Relaxed crystal structures

Mo4Co2N (Fd-3m), relaxed in r2SCAN:
{"group": "Fd-3m", "origin": 2, "cell": {"a": 11.204}, "sites": [["Mo", "16c", 0, 0, 0], ["Mo", "48f", 0.4316, 0.125, 0.125], ["Co", "32e", 0.2064, 0.2064, 0.2064], ["N", "16d", 0.5, 0.5, 0.5]]}

Nb4Co2C (Fd-3m), relaxed in r2SCAN:
{"group": "Fd-3m", "origin": 2, "cell": {"a": 11.684}, "sites": [["Nb", "16c", 0, 0, 0], ["Nb", "48f", 0.4391, 0.125, 0.125], ["Co", "32e", 0.2071, 0.2071, 0.2071], ["C", "16d", 0.5, 0.5, 0.5]]}

Co2GaAl4 (Cmcm), relaxed in r2SCAN:
{"group": "Cmcm", "cell": {"a": 7.648, "b": 13.142, "c": 7.521}, "sites": [["Al", "4a", 0, 0, 0], ["Al", "4c", 0, 0.4686, 0.25], ["Ga", "8g", 0.2034, 0.2657, 0.25], ["Al", "8f", 0, 0.1948, 0.9391], ["Al", "16h", 0.291, 0.9033, 0.9388], ["Co", "4c", 0, 0.3344, 0.75], ["Co", "4c", 0, 0.127, 0.25], ["Co", "8g", 0.191, 0.9366, 0.25]]}

Co2ZnAl4 (I4/mmm), relaxed in r2SCAN:
{"group": "I4/mmm", "cell": {"a": 5.799, "c": 5.71}, "sites": [["Al", "8f", 0.25, 0.25, 0.25], ["Co", "4c", 0, 0.5, 0], ["Zn", "2a", 0, 0, 0]]}

YCo2H4 (I41/a), relaxed in r2SCAN:
{"group": "I4_1/a", "origin": 1, "cell": {"a": 5.385, "c": 7.958}, "sites": [["Y", "4a", 0, 0, 0], ["Co", "8d", 0, 0.25, 0.625], ["H", "16f", 0.2334, 0.1628, 0.2064]]}

Ti4Co2N (Fd-3m), relaxed in r2SCAN:
{"group": "Fd-3m", "origin": 2, "cell": {"a": 11.223}, "sites": [["Ti", "16c", 0, 0, 0], ["Ti", "48f", 0.4398, 0.125, 0.125], ["Co", "32e", 0.209, 0.209, 0.209], ["N", "16d", 0.5, 0.5, 0.5]]}

Co2GaAl4 (Amm2), relaxed in r2SCAN:
{"group": "Amm2", "cell": {"a": 7.523, "b": 7.606, "c": 13.212}, "sites": [["Al", "4c", 0.2495, 0, 0], ["Ga", "2a", 0, 0, 0.4701], ["Ga", "4d", 0, 0.2036, 0.2658], ["Ga", "2b", 0.5, 0, 0.5323], ["Al", "4e", 0.5, 0.2031, 0.7347], ["Al", "4c", 0.6882, 0, 0.194], ["Al", "4c", 0.8102, 0, 0.8059], ["Al", "8f", 0.689, 0.2917, 0.9031], ["Al", "8f", 0.8109, 0.2909, 0.0977], ["Co", "2b", 0.5, 0, 0.3329], ["Co", "2a", 0, 0, 0.667], ["Co", "2a", 0, 0, 0.1274], ["Co", "2b", 0.5, 0, 0.8727], ["Co", "4d", 0, 0.1909, 0.9367], ["Co", "4e", 0.5, 0.1902, 0.0639]]}

Co2GaAl4 (C2/m), relaxed in r2SCAN:
{"group": "C2/m", "cell": {"a": 6.295, "b": 7.351, "c": 4.224, "beta": 92.57}, "sites": [["Co", "4i", 0.8387, 0, 0.248], ["Al", "8j", 0.1527, 0.186, 0.2526], ["Ga", "2b", 0, 0.5, 0]]}

Co2ZnAl4 (C2/m), relaxed in r2SCAN:
{"group": "C2/m", "cell": {"a": 6.401, "b": 7.191, "c": 4.201, "beta": 91.98}, "sites": [["Co", "4i", 0.8441, 0, 0.2502], ["Al", "8j", 0.1554, 0.1864, 0.2518], ["Zn", "2b", 0, 0.5, 0]]}

Co2Al4Si (C2/m), relaxed in r2SCAN:
{"group": "C2/m", "cell": {"a": 6.058, "b": 7.283, "c": 4.317, "beta": 93.2}, "sites": [["Co", "4i", 0.8296, 0, 0.2465], ["Al", "8j", 0.1533, 0.187, 0.2517], ["Si", "2b", 0, 0.5, 0]]}
